Relaxed crystal structures

Ba5Zn6 (Cmmm), relaxed in r2SCAN:
{"group": "Cmmm", "cell": {"a": 4.653, "b": 30.112, "c": 5.214}, "sites": [["Ba", "2a", 0, 0, 0], ["Ba", "4i", 0, 0.3853, 0], ["Ba", "4j", 0, 0.1935, 0.5], ["Zn", "4i", 0, 0.2671, 0], ["Zn", "4j", 0, 0.0774, 0.5], ["Zn", "4j", 0, 0.4582, 0.5]]}

Ba5Zn6 (Cmmm), relaxed in revTPSS:
{"group": "Cmmm", "cell": {"a": 4.629, "b": 30.88, "c": 4.951}, "sites": [["Ba", "2a", 0, 0, 0], ["Ba", "4i", 0, 0.3846, 0], ["Ba", "4j", 0, 0.1944, 0.5], ["Zn", "4i", 0, 0.2689, 0], ["Zn", "4j", 0, 0.0793, 0.5], ["Zn", "4j", 0, 0.4592, 0.5]]}

Th5Al6 (Cmmm), relaxed in r2SCAN:
{"group": "Cmmm", "cell": {"a": 4.259, "b": 30.846, "c": 4.38}, "sites": [["Th", "2a", 0, 0, 0], ["Th", "4i", 0, 0.3827, 0], ["Th", "4j", 0, 0.195, 0.5], ["Al", "4i", 0, 0.2756, 0], ["Al", "4j", 0, 0.0877, 0.5], ["Al", "4j", 0, 0.4591, 0.5]]}

Ca5Zn6 (Cmmm), relaxed in r2SCAN:
{"group": "Cmmm", "cell": {"a": 4.422, "b": 30.503, "c": 4.069}, "sites": [["Ca", "2a", 0, 0, 0], ["Ca", "4i", 0, 0.3838, 0], ["Ca", "4j", 0, 0.1947, 0.5], ["Zn", "4i", 0, 0.2727, 0], ["Zn", "4j", 0, 0.084, 0.5], ["Zn", "4j", 0, 0.4592, 0.5]]}

Zr5Ga6 (Cmmm), relaxed in r2SCAN:
{"group": "Cmmm", "cell": {"a": 3.87, "b": 27.686, "c": 3.876}, "sites": [["Zr", "2a", 0, 0, 0], ["Zr", "4i", 0, 0.3812, 0], ["Zr", "4j", 0, 0.1964, 0.5], ["Ga", "4i", 0, 0.2794, 0], ["Ga", "4j", 0, 0.0952, 0.5], ["Ga", "4j", 0, 0.4578, 0.5]]}

Sc5Ga6 (Cmmm), relaxed in r2SCAN:
{"group": "Cmmm", "cell": {"a": 3.946, "b": 27.643, "c": 3.947}, "sites": [["Sc", "2a", 0, 0, 0], ["Sc", "4i", 0, 0.3822, 0], ["Sc", "4j", 0, 0.1984, 0.5], ["Ga", "4i", 0, 0.279, 0], ["Ga", "4j", 0, 0.0949, 0.5], ["Ga", "4j", 0, 0.4572, 0.5]]}

Zr5Al6 (Cmmm), relaxed in r2SCAN:
{"group": "Cmmm", "cell": {"a": 4.314, "b": 29.496, "c": 3.316}, "sites": [["Zr", "2a", 0, 0, 0], ["Zr", "4i", 0, 0.3755, 0], ["Zr", "4j", 0, 0.1906, 0.5], ["Al", "4i", 0, 0.2761, 0], ["Al", "4j", 0, 0.0907, 0.5], ["Al", "4j", 0, 0.4574, 0.5]]}
